Relaxed structures: In0.375Ga0.625As0.9375Sb0.0625/AlAs0.6875Sb0.3125 on InAs0.6875P0.3125(110)

Each layer is strained to the substrate's lattice, and an alloy is one quasirandom cell.

Bulk In0.375Ga0.625As0.9375Sb0.0625, strained in its (110) plane (15 As, 10 Ga, 6 In and 1 Sb atoms), relaxed in r2SCAN+rVV10:
32
Lattice="8.5178 0 0 0 12.046 0 0 0 8.1246" pbc="T T T"
In 0.022 5.859 0.935
In 0.051 0.033 1.016
In 4.229 0.044 1
As 2.245 4.406 1.008
As 6.259 4.451 1.006
Ga 4.215 5.942 1.012
As 2.16 10.405 0.998
As 6.387 10.591 0.988
As 0.013 1.72 3.048
As 4.167 7.409 3.046
As 4.24 1.605 3.146
Ga 2.159 3.04 3.084
Ga 6.352 3.051 3.084
Sb 0.076 7.537 3.13
Ga 2.253 9.029 3.075
In 6.252 9.047 3.079
In 0.04 0.036 5.078
Ga 4.229 0.064 5.096
As 2.141 4.513 5.094
As 6.375 4.558 5.097
Ga 4.221 5.959 5.084
As 2.261 10.516 5.092
As 6.269 10.704 5.101
Ga 0.035 5.904 5.152
As 4.237 1.613 7.011
As 0.098 7.51 7.016
As 0.012 1.719 7.109
Ga 2.17 3.027 7.077
Ga 6.337 3.035 7.077
As 4.174 7.409 7.11
Ga 2.175 8.952 7.076
In 6.362 8.956 7.069

Bulk AlAs0.6875Sb0.3125, strained in its (110) plane (16 Al, 11 As and 5 Sb atoms), relaxed in r2SCAN+rVV10:
32
Lattice="8.5178 0 0 0 12.046 0 0 0 8.09" pbc="T T T"
Al 4.166 0.072 1.018
As 2.13 4.535 1.043
As 6.386 4.538 1.043
Al 0.003 5.956 1.022
Sb 6.388 10.558 1.046
Al 4.256 5.893 1.112
As 2.132 10.552 1.057
Al 0.101 12.044 1.126
As 0.017 1.621 3.001
As 4.241 1.609 3.015
Al 2.12 3.027 3.03
Al 6.397 3.012 3.015
As 0.017 7.457 3.02
As 4.237 7.453 3.016
Al 6.37 8.81 3.027
Al 2.143 8.91 2.953
Al 8.514 0.095 4.927
Al 4.242 5.912 4.949
As 2.131 4.532 5.022
As 6.385 4.531 5.024
Al 0.02 5.974 5.047
Sb 2.131 10.567 5.03
Sb 6.38 10.559 5.019
Al 4.253 0.166 5.057
Sb 0.011 1.603 7.096
As 4.238 1.616 7.103
Al 2.218 3.122 7.079
Al 6.292 3.103 7.096
As 0.03 7.45 7.096
Sb 4.244 7.479 7.089
Al 6.507 8.915 7.081
Al 2.029 9.017 7.181

A superlattice of the two layers (32 Al, 52 As, 20 Ga, 12 In and 12 Sb atoms), relaxed in r2SCAN:
128
Lattice="8.5178 0 0 0 12.046 0 0 0 32.4292" pbc="T T T"
In 4.243 0.031 0.947
In 0.005 5.857 0.908
As 2.247 4.404 1.028
As 6.378 10.497 0.958
As 6.254 4.43 1.06
As 2.155 10.401 1.102
In 0.026 12 1.094
Ga 4.23 5.901 1.155
As 4.245 1.557 3.138
As 0.003 1.671 3.095
Ga 2.151 2.994 3.085
Ga 6.357 3.005 3.117
Sb 0.078 7.503 3.141
In 6.242 9.006 3.096
As 4.159 7.377 3.152
Ga 2.256 9.001 3.155
Ga 4.227 0.031 5.118
As 2.137 4.455 5.116
As 6.369 4.51 5.134
As 6.267 10.667 5.112
In 0.038 12.045 5.131
Ga 0.033 5.856 5.17
Ga 4.211 5.909 5.154
As 2.257 10.485 5.157
As 4.237 1.571 7.05
As 0.096 7.459 7.049
Ga 2.163 2.983 7.114
Ga 6.339 2.994 7.12
Ga 2.171 8.91 7.124
In 6.36 8.913 7.078
As 0.009 1.673 7.164
As 4.17 7.366 7.163
In 0.018 5.834 9.126
As 6.386 10.546 9.123
In 4.229 0.004 9.178
As 2.238 4.366 9.17
As 6.259 4.412 9.174
Ga 4.212 5.896 9.177
As 2.155 10.364 9.165
In 0.047 12.036 9.198
As 0.008 1.681 11.23
Ga 2.157 2.995 11.245
As 4.164 7.36 11.201
Ga 2.256 8.99 11.232
In 6.246 9.005 11.211
As 4.242 1.566 11.338
Ga 6.352 3.019 11.255
Sb 0.075 7.493 11.352
Ga 4.209 5.917 13.238
As 2.255 10.498 13.225
As 6.265 10.673 13.221
In 0.034 0.004 13.263
Ga 4.228 0.052 13.32
As 2.143 4.451 13.263
As 6.373 4.501 13.28
Ga 0.045 5.85 13.386
As 4.157 7.414 15.215
In 6.378 8.899 15.161
Ga 2.161 8.984 15.213
As 0.03 1.632 15.347
As 4.229 1.558 15.313
Ga 2.149 3.016 15.285
Ga 6.371 3.001 15.286
As 0.114 7.438 15.294
As 6.387 4.566 17.244
Al 4.241 5.95 17.215
As 2.132 10.562 17.211
Al 0.121 0.093 17.276
Al 4.152 0.074 17.307
As 2.138 4.54 17.271
Al 0.026 5.963 17.283
Sb 6.402 10.65 17.319
Al 2.137 8.942 19.13
As 0.025 1.664 19.201
Al 6.393 3.058 19.233
As 4.242 7.486 19.161
Al 6.383 8.847 19.246
As 4.24 1.651 19.262
Al 2.13 3.066 19.272
As 0.019 7.486 19.256
Al 8.515 0.129 21.121
Al 4.247 5.961 21.129
As 2.136 4.584 21.246
As 6.387 4.576 21.238
Sb 2.134 10.6 21.218
Sb 6.382 10.589 21.248
Al 4.256 0.2 21.281
Al 0.021 6.015 21.273
Sb 0.013 1.642 23.291
As 4.239 1.655 23.311
Al 6.292 3.142 23.303
Al 2.222 3.162 23.293
As 0.032 7.495 23.307
Sb 4.248 7.519 23.287
Al 6.511 8.956 23.314
Al 2.032 9.057 23.383
Al 4.165 0.113 25.304
As 2.132 4.577 25.343
As 6.388 4.578 25.339
Al 0.006 5.996 25.306
Al 0.104 0.038 25.412
Al 4.257 5.938 25.412
As 2.135 10.592 25.355
Sb 6.387 10.602 25.369
As 0.022 1.653 27.29
As 4.239 1.653 27.28
Al 6.4 3.048 27.307
Al 2.121 3.072 27.33
As 0.02 7.504 27.283
As 4.238 7.499 27.329
Al 2.142 8.956 27.264
Al 6.375 8.849 27.35
Al 8.516 0.124 29.217
Al 4.256 0.181 29.284
As 2.128 4.592 29.321
As 6.39 4.583 29.307
Al 0.01 6.029 29.294
Al 4.252 5.953 29.264
Sb 2.135 10.591 29.371
Sb 6.379 10.588 29.356
Sb 0.001 1.692 31.334
As 4.256 1.665 31.257
Al 2.252 3.129 31.34
As -0.001 7.54 31.279
Al 6.261 3.141 31.362
Sb 4.264 7.471 31.457
Al 2.042 8.981 31.508
Al 6.483 8.992 31.467
